Relaxed surfaces of HfRu3B (Pm-3m)

Miller indices refer to the conventional cell with roughly a = 4.1 Å. A slab's termination, or an adsorbate's site, needn't be the most stable one. Unless it was free, the lattice is the bulk crystal's, which may come from another functional.

A (111) slab (8 B, 8 Hf and 24 Ru atoms), relaxed in r2SCAN:
40
Lattice="5.785 0 0 0 10.0199 0 0 0 24.4469" pbc="T T F"
B 0 0.03 7.525
Ru 1.398 0.817 8.732
Ru 4.387 0.817 8.732
Ru 0 8.421 8.707
Ru 2.892 3.446 8.798
Ru 1.587 5.792 8.777
Ru 4.198 5.792 8.777
Hf 0 3.343 8.897
Hf 2.892 8.381 8.862
B 0 6.603 9.684
B 2.892 1.733 9.816
Hf 0 0.004 10.967
Ru 2.892 0.014 11.01
Ru 0 5.008 11.048
Ru 1.426 7.503 10.992
Ru 4.359 7.503 10.992
Ru 1.433 2.518 11.055
Ru 4.352 2.518 11.055
Hf 2.892 5.005 11.06
B 2.892 8.329 12.162
B 0 3.361 12.285
Ru 0 1.656 13.437
Hf 0 6.685 13.387
Ru 2.892 6.682 13.398
Ru 1.459 9.172 13.392
Ru 4.326 9.172 13.392
Hf 2.892 1.666 13.48
Ru 1.467 4.187 13.455
Ru 4.318 4.187 13.455
B 0 9.957 14.631
B 2.892 5.087 14.763
Hf 0 3.308 15.585
Ru 0 8.244 15.649
Hf 2.892 8.347 15.55
Ru 1.494 0.853 15.715
Ru 4.291 0.853 15.715
Ru 2.892 3.269 15.74
Ru 1.306 5.898 15.669
Ru 4.479 5.898 15.669
B 2.892 1.64 16.922

A (111) slab with CO added as an adsorbate (16 B, 1 C, 16 Hf, 1 O and 48 Ru atoms), relaxed in r2SCAN with the first 42 atoms held:
82
Lattice="5.785 10.0199 0 -5.785 10.0199 0 0 0 24.4469" pbc="T T F"
B 0 0.03 6.275
B 0 10.05 6.275
Ru -1.587 5.792 7.527
Ru 1.587 5.792 7.527
Ru 0 8.421 7.457
Ru -4.387 10.837 7.482
Ru -1.398 10.837 7.482
Ru 1.398 10.837 7.482
Ru 4.387 10.837 7.482
Ru -2.892 13.466 7.548
Ru 2.892 13.466 7.548
Ru -1.587 15.811 7.527
Ru 1.587 15.811 7.527
Ru 0 18.441 7.457
Hf 0 3.343 7.647
Hf -2.892 8.381 7.612
Hf 2.892 8.381 7.612
Hf 0 13.363 7.647
B 0 6.603 8.434
B 0 16.623 8.434
B -2.892 11.753 8.566
B 2.892 11.753 8.566
Hf 0 0.004 9.717
Ru -1.426 7.503 9.742
Ru 1.426 7.503 9.742
Hf 0 10.024 9.717
Ru -1.426 17.522 9.742
Ru 1.426 17.522 9.742
Ru -1.433 2.518 9.805
Ru 1.433 2.518 9.805
Ru 0 5.008 9.798
Ru -2.892 10.034 9.76
Ru 2.892 10.034 9.76
Ru -1.433 12.538 9.805
Ru 1.433 12.538 9.805
Hf -2.892 15.024 9.81
Ru 0 15.028 9.798
Hf 2.892 15.024 9.81
B -2.892 8.329 10.912
B 2.892 8.329 10.912
B 0 3.361 11.035
B 0 13.381 11.035
Hf 0 6.652 12.131
Ru -4.327 9.174 12.143
Ru -1.46 9.181 12.14
Ru 1.46 9.181 12.14
Ru 4.326 9.174 12.143
Hf 0 16.706 12.133
Ru 0 1.66 12.189
Ru -1.47 4.186 12.204
Ru 1.469 4.186 12.205
Ru -2.89 6.684 12.152
Ru 2.89 6.684 12.151
Hf -2.885 11.681 12.238
Ru -0.001 11.675 12.179
Hf 2.884 11.681 12.238
Ru -1.464 14.207 12.204
Ru 1.464 14.207 12.204
B 0 9.949 13.378
B 0 19.985 13.378
B -2.896 5.083 13.508
B 2.897 5.083 13.505
Hf -0.002 3.342 14.336
Hf -2.886 8.359 14.297
Hf 2.884 8.355 14.296
Hf -0.001 13.307 14.338
Ru -1.314 5.889 14.411
Ru 1.315 5.885 14.411
Ru -1.29 15.904 14.416
Ru 1.289 15.906 14.415
Ru 0.001 18.276 14.4
Ru -0.004 8.23 14.507
Ru -4.29 10.874 14.468
Ru -1.482 10.882 14.473
Ru 1.481 10.882 14.472
Ru 4.289 10.873 14.467
Ru -2.895 13.288 14.488
Ru 2.893 13.286 14.487
B -2.889 11.664 15.672
B 2.888 11.663 15.672
C 0.011 7.827 16.341
O 0.022 7.671 17.488

A (111) slab with CO added as an adsorbate (16 B, 1 C, 16 Hf, 1 O and 48 Ru atoms), relaxed in r2SCAN with the first 42 atoms held:
82
Lattice="5.785 10.0199 0 -5.785 10.0199 0 0 0 24.4469" pbc="T T F"
B 0 0.03 6.275
B 0 10.05 6.275
Ru -1.587 5.792 7.527
Ru 1.587 5.792 7.527
Ru 0 8.421 7.457
Ru -4.387 10.837 7.482
Ru -1.398 10.837 7.482
Ru 1.398 10.837 7.482
Ru 4.387 10.837 7.482
Ru -2.892 13.466 7.548
Ru 2.892 13.466 7.548
Ru -1.587 15.811 7.527
Ru 1.587 15.811 7.527
Ru 0 18.441 7.457
Hf 0 3.343 7.647
Hf -2.892 8.381 7.612
Hf 2.892 8.381 7.612
Hf 0 13.363 7.647
B 0 6.603 8.434
B 0 16.623 8.434
B -2.892 11.753 8.566
B 2.892 11.753 8.566
Hf 0 0.004 9.717
Ru -1.426 7.503 9.742
Ru 1.426 7.503 9.742
Hf 0 10.024 9.717
Ru -1.426 17.522 9.742
Ru 1.426 17.522 9.742
Ru -1.433 2.518 9.805
Ru 1.433 2.518 9.805
Ru 0 5.008 9.798
Ru -2.892 10.034 9.76
Ru 2.892 10.034 9.76
Ru -1.433 12.538 9.805
Ru 1.433 12.538 9.805
Hf -2.892 15.024 9.81
Ru 0 15.028 9.798
Hf 2.892 15.024 9.81
B -2.892 8.329 10.912
B 2.892 8.329 10.912
B 0 3.361 11.035
B 0 13.381 11.035
Ru -2.922 6.678 12.138
Hf 0 6.674 12.133
Ru 2.922 6.678 12.138
Ru -4.334 9.169 12.129
Ru -1.461 9.169 12.133
Ru 1.461 9.169 12.133
Ru 4.334 9.169 12.129
Hf 0 16.696 12.135
Ru 0 1.635 12.156
Ru -1.455 4.189 12.235
Ru 1.455 4.189 12.235
Hf -2.89 11.69 12.226
Ru 0 11.667 12.172
Hf 2.89 11.69 12.226
Ru -1.465 14.204 12.204
Ru 1.465 14.204 12.204
B 0 9.949 13.368
B 0 19.993 13.371
B -2.888 5.095 13.52
B 2.888 5.095 13.52
Hf -2.924 8.374 14.292
Hf 2.924 8.374 14.292
Hf 0 13.279 14.341
Hf 0 3.203 14.396
Ru 0 8.223 14.36
Ru -1.268 15.87 14.421
Ru 1.268 15.87 14.421
Ru 0 18.293 14.406
Ru -1.331 5.987 14.466
Ru 1.331 5.987 14.466
Ru -4.271 10.851 14.457
Ru -1.489 10.868 14.451
Ru 1.489 10.868 14.451
Ru 4.271 10.851 14.457
Ru -2.847 13.284 14.487
Ru 2.847 13.284 14.487
C 0 5.209 15.717
B -2.89 11.648 15.667
B 2.89 11.648 15.667
O 0 4.176 16.407
